Relaxed structures from a DFT study of interstitial Ni in Al2O3 (R-3c)

They can include metastable forms and reference structures, such as a clean host or a free molecule. Learned potentials proposed many of the starting structures, and made any amorphous part.

A periodic cell (Al76NiO114, charge +2, net moment 2 μB), relaxed in HSE06:
191
Lattice="4.7529 10.9763 -4.3267 7.1293 -9.6043 -4.3267 -11.8822 -1.372 -4.3267" pbc="T T T"
O -0.73 -1.485 -11.901
O 1.639 0.117 -11.9
O -0.921 1.376 -11.896
Al -0.006 -0.001 -11.061
Al -0.006 -2.745 -10.582
Al -2.359 1.382 -10.573
Al 2.357 1.382 -10.595
O 5.51 -1.262 -9.799
O 3.281 -0.024 -9.799
O 5.467 1.287 -9.799
O -1.645 -5.375 -9.738
O -3.825 -4.129 -9.731
O 0.923 -4.109 -9.735
O -1.656 -2.855 -9.743
O 3.112 -2.847 -9.732
O 0.715 -1.26 -9.736
O -4.043 -1.249 -9.741
O -1.46 0.002 -9.734
O -4.036 1.255 -9.736
O 0.729 1.258 -9.727
O 3.107 2.845 -9.732
O -1.649 2.856 -9.731
O -3.832 4.114 -9.733
O 0.923 4.114 -9.737
O -1.65 5.372 -9.739
Al -4.747 -5.496 -8.885
Al 0 -5.482 -8.897
Al -2.369 -1.374 -8.893
Al 2.343 -1.381 -8.919
Al 7.154 -1.395 -8.919
Al -0.003 2.746 -8.895
Al -4.75 2.754 -8.885
Al 4.761 2.778 -8.919
Al -2.384 6.839 -8.898
Al 4.752 0 -8.732
Al -4.758 -8.229 -8.41
Al -2.374 -4.118 -8.413
Al 2.372 -4.126 -8.423
Al -4.721 0.01 -8.388
Al -0.008 0.003 -8.415
Al 9.516 0.002 -8.423
Al -2.377 4.111 -8.41
Al 2.37 4.124 -8.423
Al -4.776 8.228 -8.409
O -0.93 -9.593 -7.599
O -3.107 -8.339 -7.571
O -5.486 -6.743 -7.573
O -0.727 -6.744 -7.569
O -3.3 -5.485 -7.571
O 1.454 -5.486 -7.574
O -5.485 -4.216 -7.576
O -0.728 -4.227 -7.577
O 4.018 -4.241 -7.576
O -3.106 -2.629 -7.581
O 1.659 -2.627 -7.571
O 6.402 -2.612 -7.566
O -0.918 -1.373 -7.573
O 3.887 -1.374 -7.6
O 8.574 -1.365 -7.571
O -3.092 -0.112 -7.571
O 1.666 -0.122 -7.566
O 6.375 -0.062 -7.6
O 3.995 1.437 -7.6
O -5.489 1.475 -7.576
O -0.721 1.484 -7.565
O 8.793 1.484 -7.576
O -3.3 2.738 -7.573
O 6.19 2.735 -7.566
O 1.447 2.757 -7.576
O -5.482 4.001 -7.571
O -0.732 4.003 -7.569
O 4.024 3.993 -7.571
O 8.774 3.999 -7.565
O -7.857 5.6 -7.577
O -3.107 5.595 -7.571
O 1.651 5.599 -7.574
O -0.921 6.849 -7.573
O -5.679 6.859 -7.569
O -3.11 8.108 -7.599
O -5.658 -1.347 -7.509
Al -2.377 9.605 -6.886
Al -7.132 -6.865 -6.725
Al -2.376 -6.853 -6.734
Al 2.378 -6.854 -6.735
Al -4.734 -2.754 -6.712
Al -0.018 -2.753 -6.734
Al 4.761 -2.817 -6.739
Al 9.522 -2.754 -6.734
Al -7.131 1.394 -6.712
Al -2.372 1.373 -6.725
Al 2.308 1.401 -6.739
Al 7.188 1.417 -6.739
Al -4.759 5.485 -6.734
Al 0.003 5.484 -6.735
Al 4.753 5.508 -6.734
Ni 4.753 0 -6.49
Al 2.394 -9.592 -6.269
Al 0.001 -5.483 -6.256
Al -2.376 6.839 -6.269
Al 2.379 6.856 -6.256
Al -4.754 -5.494 -6.246
Al 4.752 -5.508 -6.247
Al -2.371 -1.371 -6.246
Al 2.317 -1.416 -6.242
Al 7.197 -1.401 -6.242
Al -9.51 2.749 -6.246
Al -4.747 2.747 -6.246
Al -0.017 2.755 -6.247
Al 4.744 2.818 -6.242
Al 7.127 6.855 -6.246
Al -7.13 -1.372 -6.095
O 3.1 -8.12 -5.4
O 5.673 -6.86 -5.404
O 0.927 -6.849 -5.409
O -1.644 -5.605 -5.408
O 3.107 -5.597 -5.407
O 7.854 -5.599 -5.406
O -8.788 -4.01 -5.407
O -4.023 -4.009 -5.41
O 0.731 -3.998 -5.416
O 5.481 -3.992 -5.41
O -6.2 -2.755 -5.381
O -1.456 -2.748 -5.412
O 3.315 -2.734 -5.414
O -8.792 -1.485 -5.381
O -4.016 -1.489 -5.407
O 0.712 -1.484 -5.405
O 5.51 -1.436 -5.381
O -6.397 0.125 -5.381
O -1.647 0.114 -5.406
O 3.13 0.063 -5.381
O -8.585 1.383 -5.407
O -3.827 1.374 -5.412
O 0.931 1.366 -5.41
O 5.618 1.374 -5.381
O -6.399 2.638 -5.41
O -1.649 2.633 -5.404
O 3.103 2.612 -5.414
O -4.024 4.231 -5.41
O 0.728 4.224 -5.407
O 5.488 4.241 -5.405
O -1.454 5.491 -5.4
O 3.3 5.482 -5.416
O 0.733 6.738 -5.409
O 5.477 6.751 -5.412
O 3.097 8.343 -5.408
O 0.909 9.607 -5.405
Al 4.756 -8.231 -4.568
Al -2.372 -4.119 -4.571
Al 2.37 -4.121 -4.566
Al -9.521 0.017 -4.572
Al -4.731 0.005 -4.572
Al -0.011 -0.001 -4.558
Al -2.377 4.113 -4.568
Al 2.374 4.125 -4.566
Al 4.747 8.23 -4.571
Al 4.752 0 -4.249
Al 2.382 -6.854 -4.088
Al -4.738 -2.761 -4.082
Al 4.744 -2.777 -4.062
Al -0.003 -2.745 -4.086
Al -7.123 1.394 -4.082
Al -2.372 1.375 -4.083
Al 2.351 1.396 -4.062
Al 0.001 5.48 -4.088
Al 4.753 5.492 -4.086
O 1.652 -2.856 -3.254
O -5.467 -1.259 -3.272
O 3.829 4.114 -3.254
O 1.645 -5.379 -3.247
O -0.921 -4.116 -3.25
O 3.825 -4.126 -3.245
O -3.101 -2.859 -3.242
O -0.725 -1.259 -3.244
O 4.038 -1.287 -3.182
O -3.292 0 -3.244
O 1.467 -0.002 -3.249
O -5.472 1.267 -3.247
O -0.721 1.262 -3.246
O 3.995 1.263 -3.182
O -3.101 2.853 -3.242
O 1.642 2.867 -3.245
O -0.925 4.123 -3.238
O 1.648 5.381 -3.247
Al -2.371 -1.375 -2.408
Al 2.358 -1.383 -2.385
Al -0.004 2.748 -2.398
Al -0.006 0.004 -1.92
O 0.915 -1.372 -1.083
O -1.653 -0.112 -1.083
O 0.724 1.487 -1.085

A periodic cell (Al76NiO114, charge +1, net moment 1 μB), relaxed in HSE06:
191
Lattice="4.7529 10.9763 -4.3267 7.1293 -9.6043 -4.3267 -11.8822 -1.372 -4.3267" pbc="T T T"
O -0.729 -1.481 -11.902
O 1.647 0.081 -11.891
O -0.941 1.354 -11.892
Al -0.009 -0.009 -11.048
Al 0.008 -2.735 -10.586
Al -2.383 1.371 -10.576
Al 2.362 1.333 -10.548
O -1.567 -5.294 -9.846
O -3.819 -4.118 -9.738
O 0.94 -4.098 -9.741
O 3.111 -2.855 -9.732
O -1.648 -2.825 -9.742
O -4.028 -1.259 -9.736
O 0.727 -1.263 -9.731
O 5.481 -1.26 -9.735
O -1.459 0.005 -9.732
O 3.299 -0.011 -9.728
O 0.719 1.245 -9.705
O -4.027 1.26 -9.736
O 5.477 1.26 -9.739
O 3.092 2.828 -9.677
O -1.649 2.856 -9.738
O -3.831 4.116 -9.735
O 0.905 4.132 -9.682
O -1.655 5.377 -9.734
Al -4.792 -5.454 -8.898
Al 0.044 -5.457 -8.917
Al 2.375 -1.38 -8.888
Al 7.128 -1.365 -8.897
Al -2.38 -1.35 -8.895
Al -4.749 2.744 -8.896
Al -0.018 2.731 -8.875
Al 4.766 2.735 -8.88
Al -2.378 6.861 -8.891
Ni -2.377 -6.86 -8.653
Al -4.798 -8.263 -8.39
Al -2.365 -4.059 -8.43
Al 2.391 -4.109 -8.412
Al -4.753 -0.001 -8.415
Al 0 -0.005 -8.405
Al 4.753 -0.006 -8.409
Al 9.506 0.008 -8.419
Al -2.382 4.117 -8.411
Al -4.751 8.21 -8.411
Al 2.376 4.115 -8.297
O -0.935 -9.602 -7.568
O -5.469 -6.742 -7.57
O 1.457 -5.487 -7.578
O -5.485 -4.224 -7.573
O -0.727 -4.238 -7.582
O 4.03 -4.228 -7.57
O -3.108 -2.619 -7.574
O 1.649 -2.636 -7.569
O 6.404 -2.632 -7.568
O -5.677 -1.369 -7.57
O -0.922 -1.373 -7.569
O 3.831 -1.375 -7.567
O 8.582 -1.361 -7.578
O -3.106 -0.108 -7.572
O 1.65 -0.119 -7.566
O 6.4 -0.112 -7.572
O -5.476 1.483 -7.572
O -0.733 1.48 -7.563
O 4.031 1.478 -7.567
O 8.77 1.483 -7.575
O -3.299 2.744 -7.571
O 6.21 2.744 -7.572
O -5.482 4.004 -7.568
O -0.737 4 -7.568
O 4.035 4.004 -7.551
O 8.778 4.007 -7.574
O -7.85 5.616 -7.602
O -3.104 5.601 -7.571
O 1.644 5.608 -7.552
O -5.672 6.855 -7.574
O -0.924 6.861 -7.575
O -3.102 8.12 -7.571
O -3.187 -8.426 -7.461
O -0.706 -6.777 -7.538
O -3.282 -5.448 -7.544
O 1.448 2.735 -7.547
Al 9.518 -2.704 -6.758
Al -7.134 -6.861 -6.728
Al 2.381 -6.86 -6.729
Al -4.753 -2.737 -6.729
Al 0.001 -2.742 -6.73
Al 4.752 -2.741 -6.73
Al -7.11 1.361 -6.743
Al -2.383 1.371 -6.728
Al 2.381 1.355 -6.729
Al 7.13 1.369 -6.731
Al -4.748 5.489 -6.731
Al -0.017 5.491 -6.733
Al 4.764 5.502 -6.736
Al -2.376 9.6 -6.728
Al -2.392 -6.893 -6.478
Al 2.376 -9.607 -6.25
Al 4.747 -5.488 -6.251
Al -7.131 -1.379 -6.251
Al -2.374 -1.37 -6.25
Al 7.127 -1.368 -6.252
Al -4.75 2.745 -6.252
Al 2.37 6.878 -6.251
Al 7.135 6.862 -6.252
Al -4.774 -5.477 -6.237
Al 0.012 -5.48 -6.245
Al 2.375 -1.376 -6.246
Al -0.013 2.731 -6.244
Al 4.768 2.742 -6.247
Al -2.378 6.864 -6.249
O 3.098 -8.12 -5.41
O 0.915 -6.862 -5.408
O 5.671 -6.861 -5.402
O -1.636 -5.61 -5.367
O 3.1 -5.6 -5.411
O 7.834 -5.571 -5.442
O -8.777 -4.008 -5.408
O -4.023 -4.007 -5.407
O 0.728 -4.003 -5.412
O 5.468 -4.001 -5.409
O -6.207 -2.746 -5.41
O -1.456 -2.749 -5.415
O 3.295 -2.743 -5.406
O -8.776 -1.497 -5.405
O -4.023 -1.487 -5.41
O 0.727 -1.485 -5.406
O 5.482 -1.485 -5.405
O -6.399 0.109 -5.407
O -1.651 0.112 -5.406
O 3.105 0.109 -5.405
O -8.602 1.332 -5.436
O -3.835 1.373 -5.408
O 0.921 1.366 -5.404
O 5.675 1.372 -5.405
O -6.415 2.626 -5.41
O -1.653 2.63 -5.403
O 3.108 2.625 -5.428
O -4.026 4.226 -5.406
O 0.717 4.229 -5.429
O 5.488 4.233 -5.411
O -1.459 5.489 -5.408
O 3.303 5.497 -5.433
O 0.72 6.754 -5.412
O 5.485 6.752 -5.417
O 3.102 8.352 -5.414
O 0.92 9.607 -5.412
Al 2.376 4.118 -4.683
Al 4.737 -8.239 -4.568
Al -2.377 -4.105 -4.559
Al 2.376 -4.115 -4.567
Al -4.738 -0.008 -4.569
Al -0.003 -0.003 -4.566
Al 4.756 0 -4.567
Al -2.379 4.114 -4.566
Al 4.752 8.238 -4.575
Al -9.519 -0.057 -4.55
Al 2.377 -6.857 -4.087
Al -4.757 -2.743 -4.086
Al 0.002 -2.74 -4.087
Al 4.737 -2.736 -4.084
Al -7.091 1.339 -4.082
Al -2.377 1.372 -4.086
Al 2.375 1.362 -4.094
Al -0.014 5.498 -4.1
Al 4.769 5.501 -4.105
O 1.651 -5.374 -3.251
O 1.635 2.866 -3.286
O 3.847 4.1 -3.298
O 1.66 5.404 -3.302
O -0.922 -4.11 -3.249
O 3.833 -4.116 -3.245
O -3.106 -2.853 -3.248
O 1.65 -2.856 -3.247
O -5.483 -1.259 -3.248
O -0.728 -1.258 -3.247
O 4.022 -1.257 -3.243
O -3.297 0 -3.247
O 1.454 0.005 -3.238
O -5.469 1.258 -3.244
O -0.729 1.26 -3.241
O 4.022 1.263 -3.246
O -3.102 2.856 -3.242
O -0.916 4.118 -3.245
Al -2.377 -1.368 -2.407
Al 2.372 -1.374 -2.403
Al -0.013 2.736 -2.408
Al 2.39 4.15 -2.175
Al -0.003 -0.001 -1.923
O 0.921 -1.371 -1.084
O -1.651 -0.108 -1.084
O 0.726 1.495 -1.071

A periodic cell (Al76NiO114), relaxed in HSE06:
191
Lattice="4.7529 10.9763 -4.3267 7.1293 -9.6043 -4.3267 -11.8822 -1.372 -4.3267" pbc="T T T"
O -0.721 -1.503 -11.934
O 1.656 0.106 -11.918
O -0.924 1.375 -11.92
Al -0.004 -0.011 -11.141
Al -0.001 -2.764 -10.592
Al -2.374 1.369 -10.584
Al 2.381 1.368 -10.582
O -1.471 -0.088 -9.854
O 0.749 -1.285 -9.777
O 0.727 1.242 -9.775
O -1.657 2.893 -9.79
O -1.648 -5.381 -9.726
O -3.834 -4.118 -9.734
O 0.918 -4.119 -9.733
O -1.651 -2.872 -9.745
O 3.109 -2.861 -9.737
O -4.036 -1.267 -9.741
O 5.483 -1.26 -9.739
O 3.306 -0.005 -9.746
O -4.016 1.258 -9.732
O 5.481 1.262 -9.735
O 3.102 2.852 -9.737
O -3.838 4.122 -9.738
O 0.912 4.109 -9.735
O -1.647 5.384 -9.73
Al -4.756 -5.486 -8.891
Al -0.001 -5.489 -8.888
Al -2.397 -1.394 -8.909
Al 2.398 -1.384 -8.898
Al 7.127 -1.363 -8.895
Al -4.75 2.747 -8.895
Al -0.017 2.724 -8.899
Al 4.75 2.745 -8.893
Al -2.375 6.861 -8.894
Al -0.027 -0.069 -8.597
Al -4.751 -8.222 -8.414
Al -2.377 -4.126 -8.41
Al 2.368 -4.119 -8.411
Al -4.761 -0.004 -8.415
Al 4.754 0 -8.414
Al 9.498 -0.002 -8.417
Al -2.376 4.121 -8.423
Al 2.374 4.125 -8.418
Al -4.747 8.221 -8.413
O -1.006 1.431 -7.942
O -0.919 -9.606 -7.571
O -3.102 -8.346 -7.573
O -0.73 -6.752 -7.567
O -5.482 -6.741 -7.58
O -3.299 -5.492 -7.568
O 1.452 -5.491 -7.569
O -5.485 -4.231 -7.573
O -0.729 -4.235 -7.568
O 4.024 -4.228 -7.571
O -3.114 -2.647 -7.575
O 1.649 -2.641 -7.57
O 6.405 -2.63 -7.568
O -5.679 -1.378 -7.575
O -0.931 -1.408 -7.613
O 3.855 -1.387 -7.577
O 8.584 -1.37 -7.571
O -3.127 -0.137 -7.569
O 1.715 -0.145 -7.609
O 6.401 -0.111 -7.575
O -5.482 1.486 -7.574
O 4.034 1.489 -7.574
O 8.767 1.487 -7.589
O 6.21 2.746 -7.569
O -3.324 2.77 -7.574
O 1.459 2.776 -7.569
O -5.486 4.011 -7.568
O 4.028 4.009 -7.576
O 8.772 4.004 -7.583
O -7.857 5.595 -7.574
O -3.099 5.601 -7.571
O 1.645 5.61 -7.571
O -5.669 6.848 -7.576
O -0.922 6.871 -7.575
O -3.103 8.118 -7.571
O -0.729 4.001 -7.547
Al -2.42 1.387 -6.764
Al -7.132 -6.861 -6.74
Al -2.381 -6.865 -6.729
Al 2.373 -6.86 -6.728
Al -4.762 -2.751 -6.733
Al -0.001 -2.749 -6.733
Al 4.757 -2.749 -6.728
Al 9.506 -2.742 -6.726
Al -7.12 1.378 -6.721
Al 2.395 1.4 -6.732
Al 7.131 1.371 -6.734
Al -4.749 5.487 -6.73
Al 0 5.53 -6.734
Al 4.754 5.487 -6.731
Al -2.374 9.603 -6.731
Ni -0.008 0.777 -6.547
Al 2.373 -9.601 -6.252
Al -2.396 -1.385 -6.255
Al 2.387 -1.372 -6.254
Al 7.127 -1.376 -6.252
Al -2.377 6.863 -6.25
Al 2.38 6.863 -6.25
Al 7.129 6.856 -6.252
Al -4.755 -5.493 -6.249
Al -0.005 -5.493 -6.248
Al 4.752 -5.491 -6.246
Al -7.124 -1.373 -6.248
Al -9.503 2.747 -6.234
Al -4.764 2.757 -6.249
Al 4.767 2.752 -6.249
Al 0.002 2.89 -6.148
O 3.098 -8.117 -5.412
O 0.918 -6.861 -5.408
O 5.675 -6.858 -5.411
O -1.655 -5.601 -5.407
O 3.102 -5.598 -5.409
O 7.856 -5.597 -5.401
O -8.775 -4.009 -5.409
O -4.029 -4.007 -5.409
O 0.726 -4.013 -5.406
O 5.48 -4.006 -5.412
O -6.213 -2.747 -5.41
O -1.455 -2.748 -5.413
O 3.3 -2.746 -5.409
O -8.769 -1.488 -5.404
O -4.041 -1.492 -5.41
O 0.74 -1.499 -5.384
O 5.482 -1.488 -5.408
O -6.399 0.113 -5.406
O 3.11 0.115 -5.408
O -8.577 1.372 -5.401
O -3.845 1.382 -5.416
O 5.678 1.372 -5.408
O -6.403 2.635 -5.404
O -1.682 2.665 -5.393
O 3.138 2.652 -5.399
O -4.035 4.236 -5.403
O 5.489 4.233 -5.41
O 0.759 4.292 -5.374
O -1.449 5.497 -5.406
O 3.305 5.494 -5.406
O 5.481 6.748 -5.412
O 0.728 6.769 -5.411
O 3.099 8.341 -5.412
O 0.919 9.607 -5.411
O -1.721 0.062 -5.339
O 1.009 1.47 -5.195
Al 4.743 -8.227 -4.572
Al -2.381 -4.113 -4.57
Al 2.378 -4.117 -4.568
Al -9.495 -0.002 -4.567
Al -4.753 0.002 -4.568
Al 4.757 -0.006 -4.572
Al -2.393 4.138 -4.554
Al 4.75 8.223 -4.574
Al 2.41 4.124 -4.542
Al -0.001 -0.04 -4.433
Al 2.373 -6.86 -4.088
Al 0.004 -2.764 -4.086
Al -4.754 -2.736 -4.093
Al 4.751 -2.745 -4.088
Al -7.129 1.372 -4.081
Al -2.388 1.378 -4.087
Al 0.01 5.505 -4.072
Al 4.761 5.492 -4.087
Al 2.41 1.373 -4.035
O -3.104 -2.85 -3.252
O 1.648 -5.377 -3.247
O -0.923 -4.121 -3.246
O 3.832 -4.116 -3.248
O 1.651 -2.863 -3.24
O -5.484 -1.259 -3.247
O -0.719 -1.283 -3.212
O 4.024 -1.262 -3.246
O -3.309 0.005 -3.235
O 1.465 -0.012 -3.194
O -5.483 1.263 -3.245
O -0.74 1.25 -3.216
O 4.042 1.261 -3.231
O -3.109 2.86 -3.237
O 1.675 2.874 -3.204
O -0.914 4.119 -3.245
O 3.846 4.124 -3.236
O 1.658 5.387 -3.233
Al -2.385 -1.372 -2.401
Al 2.386 -1.386 -2.392
Al 0.005 2.747 -2.397
Al 0.006 -0.004 -1.868
O 0.928 -1.382 -1.067
O -1.652 -0.114 -1.074
O 0.732 1.487 -1.07

A periodic cell (Al76NiO114, charge +2, net moment 2 μB), relaxed in DD-r2SCAN (32.2% exact exchange):
191
Lattice="4.7188 10.8976 -4.2966 7.0782 -9.5354 -4.2966 -11.797 -1.3622 -4.2966" pbc="T T T"
O -0.726 -1.475 -11.817
O 1.625 0.115 -11.817
O -0.914 1.365 -11.812
Al -0.007 -0.001 -10.983
Al -0.006 -2.726 -10.508
Al -2.343 1.371 -10.5
Al 2.339 1.372 -10.522
O -1.634 -5.338 -9.67
O -3.799 -4.101 -9.662
O 0.914 -4.081 -9.665
O -1.645 -2.835 -9.674
O 3.089 -2.827 -9.664
O 0.71 -1.252 -9.666
O 5.47 -1.254 -9.731
O -4.016 -1.243 -9.673
O -1.451 0.001 -9.665
O 3.256 -0.025 -9.731
O -4.008 1.246 -9.668
O 0.723 1.248 -9.658
O 5.427 1.278 -9.731
O -1.637 2.834 -9.662
O 3.084 2.823 -9.664
O -3.805 4.084 -9.665
O 0.915 4.084 -9.668
O -1.639 5.333 -9.67
Al 2.328 -1.373 -8.855
Al 7.101 -1.384 -8.855
Al 4.724 2.755 -8.855
Al -4.714 -5.458 -8.821
Al -0.001 -5.444 -8.833
Al -2.353 -1.365 -8.829
Al -4.715 2.734 -8.821
Al -0.004 2.726 -8.831
Al -2.367 6.789 -8.835
Al 4.718 0 -8.674
Al -4.725 -8.171 -8.352
Al -2.358 -4.09 -8.354
Al 2.354 -4.097 -8.364
Al -0.008 0.002 -8.356
Al 9.447 0 -8.364
Al -2.361 4.081 -8.352
Al 2.352 4.095 -8.364
Al -4.742 8.168 -8.35
Al -4.69 0.01 -8.33
O -0.923 -9.525 -7.546
O -3.087 -8.279 -7.517
O -5.447 -6.696 -7.52
O -0.723 -6.697 -7.515
O -3.276 -5.447 -7.517
O 1.444 -5.447 -7.52
O -5.446 -4.187 -7.521
O -0.725 -4.197 -7.523
O 3.987 -4.211 -7.523
O -3.085 -2.612 -7.527
O 1.646 -2.609 -7.517
O 6.353 -2.594 -7.512
O -0.911 -1.364 -7.52
O 3.86 -1.362 -7.549
O 8.512 -1.356 -7.517
O -5.618 -1.338 -7.454
O -3.072 -0.111 -7.519
O 1.654 -0.121 -7.512
O 6.326 -0.063 -7.549
O 3.968 1.423 -7.549
O -5.451 1.464 -7.521
O -0.717 1.472 -7.511
O 8.729 1.472 -7.523
O -3.276 2.717 -7.52
O 1.437 2.738 -7.523
O 6.146 2.713 -7.512
O -5.444 3.973 -7.517
O -0.728 3.975 -7.515
O 3.994 3.964 -7.517
O 8.71 3.97 -7.511
O -7.802 5.558 -7.523
O -3.086 5.553 -7.517
O 1.638 5.558 -7.52
O -5.638 6.809 -7.515
O -0.914 6.799 -7.52
O -3.089 8.05 -7.546
Al -2.36 9.535 -6.836
Al -7.081 -6.816 -6.677
Al -2.36 -6.805 -6.686
Al 2.36 -6.806 -6.686
Al 4.724 -2.799 -6.692
Al -4.701 -2.735 -6.663
Al -0.019 -2.735 -6.685
Al 9.454 -2.735 -6.685
Al -7.08 1.383 -6.663
Al -2.356 1.362 -6.677
Al 2.291 1.393 -6.692
Al 7.138 1.404 -6.692
Al -4.725 5.445 -6.686
Al 0.003 5.444 -6.686
Al 4.718 5.468 -6.685
Ni 4.718 -0.001 -6.444
Al 2.377 -9.524 -6.225
Al -4.72 -5.456 -6.203
Al 4.717 -5.469 -6.203
Al 0.001 -5.445 -6.211
Al -2.355 -1.362 -6.202
Al 2.297 -1.405 -6.197
Al 7.144 -1.394 -6.197
Al -9.442 2.729 -6.202
Al -4.714 2.727 -6.203
Al -0.018 2.734 -6.203
Al 4.711 2.798 -6.197
Al -2.36 6.789 -6.225
Al 2.361 6.807 -6.211
Al 7.075 6.805 -6.202
Al -7.079 -1.363 -6.052
O 3.078 -8.063 -5.361
O 0.918 -6.802 -5.37
O 5.631 -6.812 -5.366
O -1.633 -5.564 -5.369
O 3.084 -5.557 -5.369
O 7.798 -5.559 -5.368
O -8.725 -3.983 -5.368
O -3.994 -3.982 -5.371
O 0.726 -3.971 -5.377
O 5.441 -3.965 -5.372
O -1.448 -2.729 -5.373
O 3.29 -2.714 -5.377
O -3.987 -1.478 -5.368
O 0.706 -1.473 -5.366
O -1.636 0.111 -5.368
O -8.526 1.373 -5.368
O -3.801 1.363 -5.374
O 0.923 1.355 -5.372
O -6.354 2.619 -5.371
O -1.638 2.614 -5.366
O 3.082 2.593 -5.377
O -3.996 4.199 -5.371
O 0.722 4.192 -5.369
O 5.449 4.21 -5.366
O 3.275 5.442 -5.377
O -1.445 5.451 -5.361
O 0.727 6.69 -5.37
O 5.438 6.703 -5.373
O 3.075 8.281 -5.369
O 0.902 9.538 -5.367
O -6.157 -2.736 -5.343
O -8.73 -1.475 -5.343
O 5.468 -1.424 -5.339
O -6.351 0.123 -5.343
O 3.11 0.062 -5.339
O 5.576 1.361 -5.339
Al 4.721 -8.173 -4.535
Al -2.356 -4.09 -4.537
Al 2.353 -4.092 -4.532
Al -9.454 0.016 -4.538
Al -4.698 0.004 -4.538
Al -0.012 -0.002 -4.524
Al -2.361 4.083 -4.535
Al 2.357 4.094 -4.532
Al 4.713 8.17 -4.537
Al 4.718 -0.001 -4.215
Al 2.364 -6.806 -4.059
Al -4.705 -2.742 -4.054
Al -0.004 -2.726 -4.057
Al -7.072 1.383 -4.053
Al -2.356 1.364 -4.055
Al 0.001 5.441 -4.059
Al 4.719 5.452 -4.057
Al 4.711 -2.756 -4.034
Al 2.334 1.383 -4.034
O 1.632 -5.342 -3.223
O -0.915 -4.087 -3.226
O 3.798 -4.097 -3.222
O -3.08 -2.839 -3.218
O 1.639 -2.835 -3.23
O -5.429 -1.251 -3.249
O -0.721 -1.252 -3.22
O 4.008 -1.279 -3.157
O -3.268 0 -3.221
O 1.455 -0.003 -3.224
O -5.433 1.258 -3.223
O -0.717 1.253 -3.223
O 3.966 1.253 -3.157
O -3.08 2.832 -3.219
O 1.63 2.844 -3.222
O -0.918 4.092 -3.214
O 3.802 4.083 -3.23
O 1.635 5.342 -3.223
Al -2.355 -1.366 -2.389
Al 2.34 -1.374 -2.366
Al -0.004 2.728 -2.38
Al -0.006 0.003 -1.906
O 0.907 -1.363 -1.074
O -1.641 -0.111 -1.075
O 0.718 1.475 -1.077
